Relaxed structures: HfTeF2

In HfTeF2, a fraction x of the F atoms was replaced by H. Every composition used one cell of 8 atoms with 4 of these sites, and the atoms and the lattice relaxed.

HfTeF2 (P4/mmm), relaxed in PBE (CP2K):
{"group": "P4/mmm", "cell": {"a": 4.14, "c": 5.532}, "sites": [["F", "2e", 0, 0.5, 0.5], ["Hf", "1d", 0.5, 0.5, 0.5], ["Te", "1c", 0.5, 0.5, 0]]}

Hf2Te2HF3 (Fmmm), relaxed in PBE (CP2K):
{"group": "Fmmm", "cell": {"a": 8.141, "b": 8.27, "c": 11.025}, "sites": [["F", "4a", 0, 0, 0], ["F", "8e", 0.25, 0.25, 0], ["H", "4b", 0, 0, 0.5], ["Hf", "8g", 0.2453, 0, 0.5], ["Te", "8d", 0.25, 0, 0.25]]}

HfTeHF (Pmmm), relaxed in PBEsol (VASP) (doubtful):
{"group": "Pmmm", "cell": {"a": 3.912, "b": 4.092, "c": 5.436}, "sites": [["F", "1d", 0.5, 0, 0.5], ["H", "1g", 0, 0.5, 0.5], ["Hf", "1h", 0.5, 0.5, 0.5], ["Te", "1f", 0.5, 0.5, 0]]}

HfTeHF (Pmmm), relaxed in PBE (CP2K):
{"group": "Pmmm", "cell": {"a": 3.953, "b": 4.128, "c": 5.5}, "sites": [["F", "1d", 0.5, 0, 0.5], ["H", "1g", 0, 0.5, 0.5], ["Hf", "1h", 0.5, 0.5, 0.5], ["Te", "1f", 0.5, 0.5, 0]]}

Hf2Te2H3F (Fmmm), unstable to distortion according to a learned potential, relaxed in PBE (CP2K):
{"group": "Fmmm", "cell": {"a": 7.916, "b": 8.126, "c": 10.96}, "sites": [["F", "4a", 0, 0, 0], ["H", "4b", 0, 0, 0.5], ["H", "8e", 0.25, 0.25, 0], ["Hf", "8h", 0, 0.2462, 0.5], ["Te", "8c", 0, 0.25, 0.25]]}

HfTeH2 (P4/mmm), relaxed in PBEsol (VASP):
{"group": "P4/mmm", "cell": {"a": 3.871, "c": 5.424}, "sites": [["H", "2e", 0, 0.5, 0.5], ["Hf", "1d", 0.5, 0.5, 0.5], ["Te", "1c", 0.5, 0.5, 0]]}

HfTeH2 (P4/mmm), relaxed in PBE (CP2K):
{"group": "P4/mmm", "cell": {"a": 3.912, "c": 5.493}, "sites": [["H", "2e", 0, 0.5, 0.5], ["Hf", "1d", 0.5, 0.5, 0.5], ["Te", "1c", 0.5, 0.5, 0]]}
